Relaxed crystal structures

CdMnV2O6 (Amm2), relaxed in r2SCAN+U:
{"group": "Amm2", "cell": {"a": 5.301, "b": 5.439, "c": 10.771}, "sites": [["Mn", "2a", 0, 0, 0.4111], ["Cd", "2b", 0.5, 0, 0.5913], ["V", "2a", 0, 0, 0.0669], ["V", "2b", 0.5, 0, 0.9368], ["O", "8f", 0.2444, 0.2278, -0.0026], ["O", "2a", 0, 0, 0.2223], ["O", "2b", 0.5, 0, 0.7845]]}

ZnVO3 (Cmcm), relaxed in PBE+U:
{"group": "Cmcm", "cell": {"a": 5.326, "b": 10.275, "c": 5.269}, "sites": [["Zn", "4c", 0, 0.4211, 0.25], ["V", "4c", 0, 0.0719, 0.25], ["O", "8e", 0.2354, 0, 0], ["O", "4c", 0, 0.2336, 0.25]]}

CdMnV2O6 (P21/m), relaxed in PBE+U:
{"group": "P2_1/m", "cell": {"a": 11.002, "b": 5.354, "c": 6.069, "beta": 116.52}, "sites": [["Mn", "2e", 0.2049, 0.25, 0.8168], ["Cd", "2e", 0.7057, 0.25, 0.8213], ["V", "2e", 0.0349, 0.25, 0.133], ["V", "2e", 0.5284, 0.25, 0.128], ["O", "2e", 0.1181, 0.25, 0.4408], ["O", "2e", 0.5915, 0.25, 0.433], ["O", "4f", 0.1094, 0.0043, 0.9849], ["O", "4f", 0.3817, 0.0043, 0.9804]]}

CdMnV2O6 (Pmma), relaxed in PBE+U:
{"group": "Pmma", "cell": {"a": 5.353, "b": 5.516, "c": 10.877}, "sites": [["V", "2e", 0.25, 0, 0.0615], ["O", "2e", 0.25, 0, 0.2135], ["Cd", "2e", 0.25, 0, 0.4071], ["V", "2f", 0.25, 0.5, 0.5689], ["O", "2f", 0.25, 0.5, 0.7234], ["Mn", "2f", 0.25, 0.5, 0.9131], ["O", "4g", 0, 0.2319, 0], ["O", "4h", 0, 0.2787, 0.5]]}

CdMnV2O6 (C2/m), relaxed in r2SCAN+U:
{"group": "I2/m", "cell": {"a": 10.753, "b": 5.431, "c": 10.567, "beta": 90.12}, "sites": [["Mn", "4i", 0.9123, 0.5, 0.1221], ["Cd", "4i", 0.0934, 0.5, 0.3718], ["V", "4i", 0.0572, 0, 0.1281], ["V", "4i", 0.9268, 0, 0.3777], ["O", "4i", 0.2107, 0, 0.1406], ["O", "4i", 0.7727, 0, 0.3885], ["O", "4g", 0, 0.232, 0], ["O", "4h", 0, 0.2245, 0.5], ["O", "8j", 0.9852, 0.2282, 0.2483]]}
